Relaxed structures from a DFT study of the gas-phase reaction Al(CH3)3 + HOSiH2OSiH2OH → Al(OSiH2OSiH2OH)(CH3)2 + CH4; second reactant: a molecular model of a pair of neighbouring silanols, surface modeled: silica

They can include metastable forms and fragments. Learned potentials proposed many of the starting structures.

The reactants' complex (1 Al, 3 C, 15 H, 3 O and 2 Si atoms, singlet), relaxed in ωB97X-D3(BJ):
24
pbc="F F F"
Al 0.514 -0.869 0.873
C 1.711 0.718 0.96
H 2.02 1.104 -0.029
H 1.317 1.557 1.567
H 2.651 0.427 1.462
C 0.708 -1.986 -0.739
H -0.01 -2.823 -0.793
H 1.715 -2.442 -0.729
H 0.639 -1.427 -1.689
C 0.121 -1.723 2.599
H 1.004 -2.258 2.993
H -0.174 -0.994 3.375
H -0.691 -2.467 2.525
O -1.243 0.033 0.467
H -1.302 0.897 0.9
Si -2.047 -0.04 -1.021
H -3.347 0.629 -0.787
H -2.177 -1.463 -1.354
O -1.196 0.754 -2.147
Si -0.36 2.175 -2.136
H 0.965 1.924 -2.743
H -1.147 3.183 -2.875
O -0.218 2.711 -0.586
H 0.547 2.383 -0.094
